Relaxed point defects in BiSbO4 (C2/c)

Each is one defect in a periodic cell, named by the atoms that it adds and removes. Nearby atoms may have rearranged, and its site needn't be the most stable one. Unless it was free, the lattice is the bulk crystal's, which may come from another functional.

One interstitial Cl atom (Bi10ClO40Sb10, charge -1), loosely relaxed in r2SCAN:
61
Lattice="7.4655 2.4583 -5.2966 -6.0276 7.375 -0.0199 4.5897 7.375 5.3364" pbc="T T T"
Sb 4.493 6.167 -5.272
O 3.437 9.616 -4.343
Bi 7.051 3.614 -4.056
O 4.807 2.385 -3.659
O 4.782 7.207 -3.565
O 8.002 5.352 -2.925
O 1.904 7.942 -2.883
Sb 3.724 8.648 -2.628
O 5.697 4.406 -2.512
Sb 3.791 3.899 -2.446
O -0.488 6.938 -2.445
O 5.512 9.444 -2.424
O 2.396 5.365 -1.878
O 8.752 7.566 -1.655
O 2.719 10.08 -1.668
Bi 6.495 6.134 -1.495
Bi 0.268 8.616 -1.365
Bi 6.402 11.122 -1.357
Bi 0.324 3.683 -1.258
O -1.964 9.794 -1.145
O 3.962 7.631 -0.951
O 4.035 12.515 -1.029
O -1.854 5.112 -0.893
O 4.342 4.836 -0.547
O 1.204 1.951 -0.276
O 1.116 6.985 -0.215
O 7.337 9.481 -0.242
O 1.268 11.952 -0.225
Sb 2.907 6.18 -0.101
O 7.283 14.288 -0.096
Sb -3.045 8.563 -0.039
Sb 3.048 11.127 -0.01
Sb 9.112 8.643 0.052
O -1.199 2.888 0.228
O -1.258 7.804 0.183
O 4.851 10.398 0.194
O 4.858 15.205 0.212
O 1.94 4.713 0.901
O 1.959 9.782 1.019
O 2.069 14.627 1.044
Cl 5.43 6.343 1.14
O 8.101 12.179 1.125
Bi -0.296 11.122 1.221
Bi -0.353 6.253 1.344
Bi 5.865 8.921 1.401
Bi 5.756 13.546 1.448
O -2.714 9.662 1.593
O 3.006 7.128 1.664
O 3.402 12.147 1.674
O 0.437 7.967 2.405
Sb 2.306 3.706 2.604
O 6.603 10.483 2.593
Sb 2.289 8.636 2.659
Sb 2.337 13.482 2.693
O 4.066 9.451 2.839
O -1.899 11.78 2.818
O 0.774 12.314 2.762
O 1.224 14.828 3.646
O 1.272 9.924 3.777
Bi -1.016 13.394 3.989
O 2.676 7.561 4.312

One interstitial Cl atom (Bi10ClO40Sb10, charge +1), loosely relaxed in r2SCAN:
61
Lattice="7.4655 2.4583 -5.2966 -6.0276 7.375 -0.0199 4.5897 7.375 5.3364" pbc="T T T"
Bi 6.628 3.456 -4.459
O 4.806 7.044 -3.625
O 7.989 5.552 -3.093
O 1.979 7.85 -2.901
Sb 3.709 3.704 -2.672
Sb 3.829 8.486 -2.728
O 5.547 4.402 -2.557
O -0.472 6.985 -2.464
O 5.574 9.347 -2.489
Cl 2.342 11.226 -2.522
O 2.731 5.152 -1.723
O 8.763 7.6 -1.72
Bi 6.312 6.064 -1.38
O 2.873 9.728 -1.442
Bi 0.439 3.623 -1.298
Bi 0.399 8.603 -1.338
Bi 6.426 10.985 -1.326
O 4.028 2.669 -1.001
O 4.173 7.482 -1.022
O -2.008 5.174 -0.941
O 4.07 12.565 -0.921
O 1.203 1.921 -0.229
O 1.282 6.987 -0.224
O 7.216 9.314 -0.213
O 7.239 14.31 -0.189
O 1.28 11.894 -0.124
Sb 3.061 6.166 -0.021
Sb 8.997 8.532 -0.009
Sb -3 8.619 -0.016
O -1.267 2.909 0.086
Sb 3.084 11.139 0.14
O 4.844 5.338 0.181
O -1.168 7.891 0.166
O 4.816 15.269 0.203
O 4.862 10.342 0.27
O 2.059 4.767 0.938
O -3.881 7.055 0.882
O 8.029 12.065 0.93
O 2.008 9.712 1.009
O 2.015 14.507 0.969
Bi -0.323 6.218 1.252
Bi -0.299 11.096 1.332
Bi 5.652 13.6 1.332
Bi 5.663 8.644 1.362
O 9.292 9.638 1.645
O 3.353 7.229 1.655
O -2.651 9.699 1.65
O 3.391 12.129 1.801
O 0.525 7.824 2.423
O 6.52 10.297 2.47
O 0.547 12.743 2.482
Sb 2.379 3.774 2.635
Sb 2.299 8.627 2.627
Sb 2.329 13.564 2.703
O -1.87 11.893 2.837
O 4.096 9.38 2.898
O 1.24 10.047 3.581
O 1.291 14.985 3.606
Bi -0.953 13.498 3.962
O 2.506 7.601 4.342
Sb 1.553 11.071 5.26

One interstitial Cl atom (Bi10ClO40Sb10, charge +3), loosely relaxed in r2SCAN:
61
Lattice="7.4655 2.4583 -5.2966 -6.0276 7.375 -0.0199 4.5897 7.375 5.3364" pbc="T T T"
O 3.318 9.494 -4.345
Bi 7.023 3.745 -4.021
O 4.713 2.271 -3.561
O 4.73 7.177 -3.559
Sb 3.686 3.821 -2.814
O 7.919 5.343 -2.793
O 1.922 7.803 -2.822
Sb 9.68 6.186 -2.625
Sb 3.712 8.586 -2.6
O -0.482 6.955 -2.508
O 5.48 4.489 -2.44
O 5.476 9.442 -2.446
O 2.618 5.147 -1.72
O 2.695 10.008 -1.652
O 8.679 7.574 -1.63
Bi 0.322 8.646 -1.461
Bi 0.347 3.628 -1.36
Bi 6.516 6.045 -1.267
Bi 6.344 11.003 -1.257
O 3.92 2.771 -0.95
O 4.033 12.505 -0.985
O -1.98 5.236 -0.929
O 4.025 7.577 -0.907
O 10.094 10.022 -0.854
O 7.238 14.252 -0.29
O 1.194 1.992 -0.186
O 1.1 7.087 -0.206
O 7.258 9.388 -0.168
Sb 2.821 6.278 -0.061
O 1.206 11.719 -0.121
Sb -2.981 3.805 0.009
O 4.615 5.219 0.041
Sb -3.157 8.404 0.033
Sb 3.074 11.075 -0.013
Sb 9.033 8.595 0.063
O -1.212 2.985 0.219
O -1.278 7.944 0.172
O 4.843 10.292 0.239
O 4.805 15.195 0.185
Cl 4.087 3.742 0.435
O 8.024 12.139 0.858
O 1.783 4.861 0.991
O 1.995 14.542 0.97
O 2.139 9.612 1.054
Bi -0.405 6.276 1.322
Bi 5.662 13.577 1.323
Bi 5.741 8.625 1.362
O -2.867 9.574 1.639
O 3.344 7.079 1.688
O 3.292 12.069 1.726
Bi 0.363 10.752 1.836
O 0.556 12.782 2.443
O 0.558 7.896 2.478
O 6.549 10.311 2.457
Sb 2.42 8.478 2.725
O -1.988 11.79 2.701
Sb 2.333 13.561 2.671
O 4.186 9.262 2.918
O 1.52 10.094 3.618
O 1.285 15.032 3.569
Bi -1.143 13.407 3.893

One interstitial Cl atom (Bi10ClO40Sb10, charge +5), loosely relaxed in r2SCAN:
61
Lattice="7.4655 2.4583 -5.2966 -6.0276 7.375 -0.0199 4.5897 7.375 5.3364" pbc="T T T"
O 3.462 9.716 -4.339
Bi 7.145 3.929 -4.084
O 4.672 2.283 -3.628
O 4.585 7.144 -3.639
O 1.893 7.878 -2.996
O 7.926 5.499 -2.866
Sb 3.72 3.82 -2.618
Sb 3.637 8.642 -2.602
O 5.52 9.217 -2.454
O 5.537 4.483 -2.417
O -0.523 6.937 -2.426
Bi 0.11 8.951 -2.149
O 8.693 7.598 -1.681
O -3.26 7.67 -1.672
O 2.688 10.087 -1.667
O 2.655 5.173 -1.596
Bi 0.446 3.808 -1.466
Bi 6.165 10.952 -1.311
Bi 6.428 6.048 -1.118
O -1.912 10.002 -0.981
O 4.038 12.497 -0.96
O -2.089 5.2 -0.862
O 3.961 7.567 -0.929
O 7.132 14.227 -0.268
O 1.225 2.229 -0.178
O 1.135 7.244 -0.203
O 7.224 9.408 -0.204
O 1.202 11.765 -0.109
Sb 8.982 8.596 -0.024
Sb -3.099 8.724 -0.018
Sb 3.011 11.073 0.046
Sb 3.113 6.135 0.109
O -1.249 3.134 0.235
O 4.816 10.304 0.245
O 4.844 5.321 0.282
O 4.755 15.28 0.286
O -1.104 7.629 0.375
Cl 0.317 8.175 0.628
O 1.933 4.823 0.969
O 7.976 7.194 1.008
O 2.137 9.571 1.045
O 7.97 12.102 0.993
Bi -0.856 5.367 1.335
Bi 5.608 13.544 1.263
Bi 5.791 8.648 1.394
Bi -0.36 11.149 1.512
O -2.683 9.687 1.676
O 3.36 7.189 1.768
O 3.292 12.083 1.768
O 0.557 7.768 2.074
O 6.566 10.356 2.5
O 0.476 12.831 2.54
Sb 2.287 3.754 2.67
Sb 2.28 13.555 2.698
Sb 2.506 8.684 2.751
O -1.982 11.937 2.865
O 4.255 9.385 2.984
O 1.268 9.995 3.562
Bi -1.103 13.538 4.054
O 2.531 7.618 4.375
Sb 1.44 11.016 5.237

One interstitial Cl atom (Bi10ClO40Sb10, atomic moments summing to 0.9 μB), loosely relaxed in r2SCAN:
61
Lattice="7.4655 2.4583 -5.2966 -6.0276 7.375 -0.0199 4.5897 7.375 5.3364" pbc="T T T"
O 3.458 9.625 -4.344
Bi 7.114 3.708 -3.964
O 4.784 2.33 -3.65
O 4.778 7.186 -3.585
O 7.923 5.414 -2.876
O 1.954 7.873 -2.858
Sb 3.738 3.744 -2.645
Sb 3.752 8.639 -2.637
O 5.549 4.474 -2.517
O -0.431 6.925 -2.424
O 5.542 9.423 -2.424
O 2.568 5.207 -1.826
O 8.725 7.651 -1.702
O 2.716 10.081 -1.706
Bi 6.334 6.107 -1.376
Bi 0.366 8.604 -1.358
Bi 6.462 11.142 -1.411
Bi 0.345 3.647 -1.281
O 4.032 2.594 -1.033
O 4.014 7.597 -0.954
O 3.935 12.594 -1.008
O -1.88 5.108 -0.92
O 1.204 1.949 -0.239
O 4.518 5.024 -0.222
O 1.15 6.948 -0.238
O 7.332 9.532 -0.235
O 1.146 11.851 -0.231
Sb 2.924 6.157 -0.08
O 7.27 14.263 -0.127
Sb -2.976 3.69 0.008
Sb -3.025 8.584 -0.043
Sb 9.083 8.645 0.015
Sb 2.975 11.158 -0.032
O 4.827 10.533 0.113
O -1.199 2.878 0.2
O -1.213 7.885 0.213
O 4.834 15.199 0.249
O 1.919 4.719 0.908
O 2.014 9.695 0.949
O 8.035 12.12 1.005
O 2.144 14.595 0.994
Bi 5.655 8.943 1.21
Bi -0.566 11.022 1.169
Bi -0.381 6.219 1.322
Bi 5.735 13.525 1.421
Cl 5.742 6.365 1.549
O 3.172 7.152 1.62
O -2.735 9.703 1.609
O 3.388 12.146 1.664
O 0.491 7.9 2.394
O 6.542 10.346 2.516
Sb 2.247 3.749 2.63
Sb 2.311 8.616 2.62
O 0.817 12.269 2.704
Sb 2.39 13.524 2.683
O 4.081 9.432 2.822
O -1.947 11.841 2.835
O 1.301 9.951 3.71
O 1.304 14.864 3.652
Bi -1.109 13.45 4.117
O 2.69 7.541 4.292

One interstitial Cl atom (Bi10ClO40Sb10, charge +2, atomic moments summing to 0.9 μB), loosely relaxed in r2SCAN:
61
Lattice="7.4655 2.4583 -5.2966 -6.0276 7.375 -0.0199 4.5897 7.375 5.3364" pbc="T T T"
O 3.33 9.566 -4.325
Bi 7.06 3.735 -3.984
O 4.727 2.292 -3.677
O 4.742 7.202 -3.565
Sb 3.676 3.742 -2.829
O 7.968 5.346 -2.817
O 1.91 7.812 -2.817
Sb 3.693 8.606 -2.608
O -0.501 6.971 -2.497
O 5.468 4.465 -2.42
O 5.468 9.439 -2.448
O 2.7 5.131 -1.703
O 8.706 7.527 -1.65
O 2.659 10.019 -1.649
Bi 0.316 8.612 -1.383
Bi 0.348 3.647 -1.334
Bi 6.559 6.081 -1.285
O 3.898 2.438 -1.2
Bi 6.304 10.989 -1.231
O 4.04 12.467 -0.983
O -1.95 5.185 -0.943
O 4.002 7.609 -0.915
O 1.183 1.99 -0.195
O 1.129 7.003 -0.197
O 7.213 9.331 -0.194
O 7.255 14.322 -0.208
O 1.204 11.793 -0.098
Sb -2.988 3.794 0.025
Cl 4.381 3.863 -0.04
Sb 2.891 6.252 -0.017
Sb -3.118 8.472 0.021
Sb 9.017 8.577 0.024
Sb 3.027 11.079 0.001
O -1.229 2.95 0.217
O -1.268 7.861 0.192
O 4.78 10.24 0.223
O 4.798 15.21 0.208
O 4.767 5.488 0.352
O 8.008 12.139 0.878
O 1.922 4.799 0.989
O 1.982 14.53 0.968
O 2.037 9.648 1.053
Bi 5.663 13.59 1.331
Bi -0.403 6.252 1.355
Bi 5.672 8.614 1.371
O -2.79 9.586 1.64
O 3.3 7.156 1.708
O 3.32 12.087 1.723
Bi 0.169 10.795 1.862
O 6.478 10.356 2.384
O 0.501 7.905 2.481
O 0.553 12.756 2.5
Sb 2.314 3.691 2.636
Sb 2.349 8.541 2.718
Sb 2.326 13.549 2.675
O 4.122 9.334 2.912
O -1.917 11.766 2.87
O 1.409 10.11 3.625
O 1.223 14.933 3.62
Bi -1.145 13.453 3.948
O 2.591 7.552 4.386

One interstitial Cl atom (Bi10ClO40Sb10, charge +4, atomic moments summing to 0.9 μB), loosely relaxed in r2SCAN:
61
Lattice="7.4655 2.4583 -5.2966 -6.0276 7.375 -0.0199 4.5897 7.375 5.3364" pbc="T T T"
Bi 6.65 3.483 -4.089
O 4.722 2.317 -3.658
O 4.772 7.289 -3.658
O 8.135 5.129 -2.754
O 1.953 7.862 -2.843
Sb 3.717 8.697 -2.695
Sb 3.648 3.704 -2.606
O 5.499 4.418 -2.462
O -0.519 6.914 -2.475
O 5.477 9.509 -2.436
Sb 3.885 13.398 -2.362
O 2.675 5.137 -1.653
O 8.781 7.492 -1.676
O 2.694 10.077 -1.708
Bi 6.372 6.041 -1.312
Bi 0.394 8.497 -1.267
Bi 6.444 11.042 -1.171
O -1.97 5.124 -1.011
O 4.082 7.681 -0.989
O 4.019 2.675 -0.917
O 9.999 10.054 -0.89
O 4.104 12.441 -0.729
O 1.267 2.419 -0.177
O 1.202 6.817 -0.158
O 7.207 9.277 -0.222
O 1.224 11.824 -0.198
O 7.276 14.387 -0.178
Sb 3.069 6.289 -0.09
Sb -3.009 3.717 -0.017
Sb 9.012 8.555 0.001
Sb 2.973 10.958 0.017
Sb -2.936 8.626 0.068
O -1.222 2.899 0.198
O 4.803 5.404 0.189
O -1.203 7.794 0.211
O 4.821 15.286 0.223
O 4.78 10.275 0.354
Cl 0.838 3.743 0.54
O -4.104 7.297 0.917
O 1.94 9.547 0.946
O 2.158 4.506 1.032
O 8.017 12.141 1.017
O 1.975 14.556 0.986
Bi 5.695 8.564 1.321
Bi 5.757 13.668 1.282
Bi -0.324 11.137 1.365
Bi -0.497 6.251 1.465
O 3.223 7.063 1.726
O 3.141 12.023 1.738
O -2.634 9.631 1.769
O 6.5 10.277 2.401
O 0.434 7.858 2.532
O 0.471 12.843 2.464
Sb 2.24 8.564 2.662
Sb 2.241 13.629 2.71
O 4.055 9.256 2.883
O -1.885 11.84 2.916
Bi 4.557 11.271 3.236
O 1.291 10.063 3.624
O 1.214 15.057 3.689
Bi -1.056 13.557 3.963

One interstitial Cl atom (Bi10ClO40Sb10, charge +6, atomic moments summing to 0.9 μB), loosely relaxed in r2SCAN:
61
Lattice="7.4655 2.4583 -5.2966 -6.0276 7.375 -0.0199 4.5897 7.375 5.3364" pbc="T T T"
O 3.478 9.746 -4.313
Bi 7.136 3.946 -4.103
O 4.683 2.278 -3.626
O 4.602 7.154 -3.648
O 1.899 7.886 -3.01
O 7.917 5.499 -2.865
Sb 3.719 3.822 -2.632
Sb 3.653 8.622 -2.589
O 5.525 9.213 -2.453
O 5.54 4.47 -2.42
O -0.52 6.935 -2.437
Bi 0.113 8.947 -2.175
O 8.672 7.595 -1.672
O 2.669 10.064 -1.664
O 2.663 5.173 -1.601
O -3.24 7.666 -1.648
Bi 0.452 3.812 -1.471
Bi 6.18 10.943 -1.298
Bi 6.423 6.031 -1.11
O -1.887 9.99 -0.989
O 4.019 12.48 -0.981
O -2.084 5.21 -0.865
O 3.976 7.557 -0.925
O 7.135 14.24 -0.272
O 1.244 2.243 -0.172
O 1.136 7.251 -0.223
O 7.218 9.402 -0.197
O 1.187 11.74 -0.101
Sb 8.977 8.598 -0.022
Sb -3.083 8.744 -0.008
Sb 3.003 11.067 0.05
Sb 3.105 6.133 0.108
O -1.245 3.146 0.223
O 4.806 10.304 0.242
O 4.832 5.299 0.285
O 4.746 15.267 0.284
O -1.108 7.634 0.374
Cl 0.321 8.182 0.631
O 1.912 4.832 0.971
O 7.976 7.193 1.019
O 2.129 9.567 1.046
O 7.975 12.11 0.982
Bi -0.832 5.367 1.349
Bi 5.629 13.536 1.254
Bi 5.767 8.636 1.387
Bi -0.359 11.158 1.541
O -2.663 9.712 1.676
O 3.359 7.19 1.763
O 3.284 12.079 1.764
O 0.557 7.771 2.082
O 6.572 10.342 2.498
O 0.469 12.848 2.552
Sb 2.267 3.768 2.665
Sb 2.283 13.546 2.698
Sb 2.503 8.677 2.757
O -2 11.95 2.865
O 4.251 9.38 2.994
O 1.267 10 3.556
Bi -1.14 13.55 4.054
O 2.531 7.614 4.377
Sb 1.446 11.028 5.227
